Relaxed crystal structures

Sc6OsCu5 (Immm), relaxed in r2SCAN:
{"group": "Immm", "cell": {"a": 4.582, "b": 6.42, "c": 13.783}, "sites": [["Sc", "4g", 0, 0.2449, 0], ["Sc", "8l", 0, 0.253, 0.3355], ["Os", "2b", 0, 0.5, 0.5], ["Cu", "2c", 0.5, 0.5, 0], ["Cu", "4i", 0, 0, 0.1631], ["Cu", "4j", 0.5, 0, 0.3349]]}

ScMgCu2 (Fm-3m), relaxed in r2SCAN:
{"group": "Fm-3m", "cell": {"a": 6.345}, "sites": [["Sc", "4a", 0, 0, 0], ["Mg", "4b", 0.5, 0.5, 0.5], ["Cu", "8c", 0.25, 0.25, 0.25]]}

ScMgAg2 (Fm-3m), relaxed in r2SCAN:
{"group": "Fm-3m", "cell": {"a": 6.707}, "sites": [["Sc", "4a", 0, 0, 0], ["Mg", "4b", 0.5, 0.5, 0.5], ["Ag", "8c", 0.25, 0.25, 0.25]]}

Sc2PdAg (Fm-3m), relaxed in PBEsol:
{"group": "Fm-3m", "cell": {"a": 6.645}, "sites": [["Pd", "4a", 0, 0, 0], ["Ag", "4b", 0.5, 0.5, 0.5], ["Sc", "8c", 0.25, 0.25, 0.25]]}

Sc2IrZn (Fm-3m), relaxed in PBEsol:
{"group": "Fm-3m", "cell": {"a": 6.471}, "sites": [["Ir", "4a", 0, 0, 0], ["Zn", "4b", 0.5, 0.5, 0.5], ["Sc", "8c", 0.25, 0.25, 0.25]]}

ScMgAu2 (P4/mmm), relaxed in r2SCAN:
{"group": "P4/mmm", "cell": {"a": 3.323, "c": 6.7}, "sites": [["Sc", "1a", 0, 0, 0], ["Mg", "1b", 0, 0, 0.5], ["Au", "2h", 0.5, 0.5, 0.2491]]}

ScMgCuAu (F-43m), relaxed in PBEsol:
{"group": "F-43m", "cell": {"a": 6.466}, "sites": [["Sc", "4a", 0, 0, 0], ["Mg", "4b", 0.5, 0.5, 0.5], ["Cu", "4c", 0.25, 0.25, 0.25], ["Au", "4d", 0.75, 0.75, 0.75]]}

LiSc3Au4 (Im-3m), relaxed in PBEsol:
{"group": "Im-3m", "cell": {"a": 6.618}, "sites": [["Li", "2a", 0, 0, 0], ["Sc", "6b", 0, 0.5, 0.5], ["Au", "8c", 0.25, 0.25, 0.25]]}

Sc2NiCu (Fm-3m), relaxed in r2SCAN:
{"group": "Fm-3m", "cell": {"a": 6.381}, "sites": [["Ni", "4a", 0, 0, 0], ["Cu", "4b", 0.5, 0.5, 0.5], ["Sc", "8c", 0.25, 0.25, 0.25]]}

CaScAu2 (Fm-3m), relaxed in PBEsol:
{"group": "Fm-3m", "cell": {"a": 6.896}, "sites": [["Sc", "4a", 0, 0, 0], ["Ca", "4b", 0.5, 0.5, 0.5], ["Au", "8c", 0.25, 0.25, 0.25]]}
